Relaxed structures from a DFT study of gaseous BH2(NCO); name: (isocyanato)borane

They can include metastable forms and fragments. An ion may have rearranged or come apart. Learned potentials proposed many of the starting structures.

The neutral form of BH2(NCO) (1 B, 1 C, 2 H, 1 N and 1 O atoms, singlet), relaxed in ωB97X-D3(BJ):
6
pbc="F F F"
B 0.855 -0.409 -0.516
H 1.192 -1.525 -0.773
H 1.504 0.542 -0.835
O -2.016 1.111 1.226
C -1.177 0.497 0.706
N -0.357 -0.216 0.192

The cation of BH2(NCO) (1 B, 1 C, 2 H, 1 N and 1 O atoms, charge +1, doublet), relaxed in ωB97X-D3(BJ):
6
pbc="F F F"
B 0.689 -0.318 -0.742
H 0.879 -1.494 -0.996
H 1.342 0.477 -1.396
O -1.729 0.796 1.86
C -0.991 0.455 1.067
N -0.19 0.084 0.205

The anion of BH2(NCO) (1 B, 1 C, 2 H, 1 N and 1 O atoms, charge -1, doublet), relaxed in ωB97X-D3(BJ):
6
pbc="F F F"
B 0.875 -0.266 -0.689
H 1.04 -1.429 -0.96
H 1.681 0.599 -0.926
O -2.138 0.652 1.541
C -1.19 0.363 0.854
N -0.267 0.081 0.18

The neutral form of BH(NCO) (1 B, 1 C, 1 H, 1 N and 1 O atoms, doublet), relaxed in ωB97X-D3(BJ):
5
pbc="F F F"
B 0.425 0.527 -1.185
H 0.625 -0.053 -2.208
O -0.69 -0.286 2.249
C -0.351 -0.139 1.147
N -0.009 -0.05 -0.003

The cation of BH(NCO) (1 B, 1 C, 1 H, 1 N and 1 O atoms, charge +1, singlet), relaxed in ωB97X-D3(BJ):
5
pbc="F F F"
B 0.324 0.088 -1.21
H 0.626 0.17 -2.34
O -0.617 -0.167 2.306
C -0.326 -0.088 1.218
N -0.007 -0.002 0.025

The anion of BH(NCO) (1 B, 1 C, 1 H, 1 N and 1 O atoms, charge -1, singlet), relaxed in ωB97X-D3(BJ):
5
pbc="F F F"
B 0.426 0.572 -1.35
H 0.537 -0.465 -2.021
O -0.65 -0.166 2.262
C -0.319 -0.032 1.119
N 0.007 0.091 -0.011
